Relaxed structures from a DFT study of gaseous CoCl2(tmeda); name: dichloro(tetramethylethylenediamine)cobalt

They can include metastable forms and fragments. An ion may have rearranged or come apart. Learned potentials proposed many of the starting structures.

The neutral form of CoCl2(tmeda) (6 C, 2 Cl, 1 Co, 16 H and 2 N atoms, quartet), relaxed in ωB97X-D3(BJ):
27
pbc="F F F"
Co -0.528 1.141 0.975
Cl -2.507 1.967 0.429
Cl 0.851 1.637 2.633
C -2.062 -1.437 1.051
N -0.675 -0.981 0.86
C 0.2 -1.619 1.858
C -0.217 -1.259 -0.517
C 0.977 -0.388 -0.89
N 0.643 1.049 -0.801
C 1.864 1.863 -0.684
C -0.142 1.493 -1.966
H -2.144 -2.529 0.897
H -2.722 -0.905 0.354
H -2.383 -1.191 2.072
H 0.172 -2.719 1.753
H -0.134 -1.334 2.864
H 1.231 -1.262 1.751
H 0.043 -2.328 -0.636
H -1.058 -1.052 -1.194
H 1.81 -0.578 -0.198
H 1.33 -0.646 -1.906
H 2.511 1.736 -1.572
H 2.409 1.579 0.226
H 1.582 2.92 -0.591
H -0.426 2.544 -1.829
H 0.446 1.382 -2.895
H -1.072 0.918 -2.045

The cation of CoCl2(tmeda) (6 C, 2 Cl, 1 Co, 16 H and 2 N atoms, charge +1, quintet), relaxed in ωB97X-D3(BJ):
27
pbc="F F F"
Co -0.526 1.108 0.937
Cl -2.39 1.93 0.49
Cl 0.673 1.664 2.55
C -2.063 -1.413 1.053
N -0.669 -0.953 0.835
C 0.211 -1.58 1.855
C -0.214 -1.28 -0.542
C 0.98 -0.417 -0.917
N 0.635 1.022 -0.775
C 1.861 1.849 -0.641
C -0.144 1.503 -1.946
H -2.112 -2.511 0.973
H -2.727 -0.959 0.308
H -2.393 -1.109 2.055
H 0.166 -2.677 1.756
H -0.132 -1.289 2.856
H 1.247 -1.244 1.735
H 0.042 -2.35 -0.615
H -1.054 -1.095 -1.225
H 1.831 -0.625 -0.255
H 1.305 -0.632 -1.948
H 2.47 1.766 -1.556
H 2.445 1.511 0.224
H 1.576 2.898 -0.49
H -0.426 2.551 -1.79
H 0.471 1.419 -2.856
H -1.061 0.915 -2.069

The anion of CoCl2(tmeda) (6 C, 2 Cl, 1 Co, 16 H and 2 N atoms, charge -1, triplet), relaxed in ωB97X-D3(BJ):
27
pbc="F F F"
Co -0.071 1.111 1.306
Cl -1.752 2.649 0.74
Cl 1.561 0.398 2.832
C 2.459 1.123 -0.426
N 1.033 0.886 -0.627
C 0.504 1.789 -1.644
C 0.779 -0.517 -0.952
C -0.673 -0.91 -0.706
N -1.038 -0.817 0.707
C -2.487 -0.731 0.866
C -0.505 -1.93 1.486
H 3.049 0.898 -1.343
H 2.814 0.517 0.419
H 2.612 2.179 -0.159
H 1.002 1.63 -2.627
H 0.656 2.826 -1.317
H -0.58 1.66 -1.747
H 1.047 -0.74 -2.01
H 1.436 -1.127 -0.315
H -1.335 -0.232 -1.264
H -0.848 -1.937 -1.099
H -3 -1.632 0.462
H -2.854 0.178 0.369
H -2.726 -0.638 1.935
H -0.744 -1.774 2.546
H -0.929 -2.902 1.146
H 0.589 -1.955 1.422
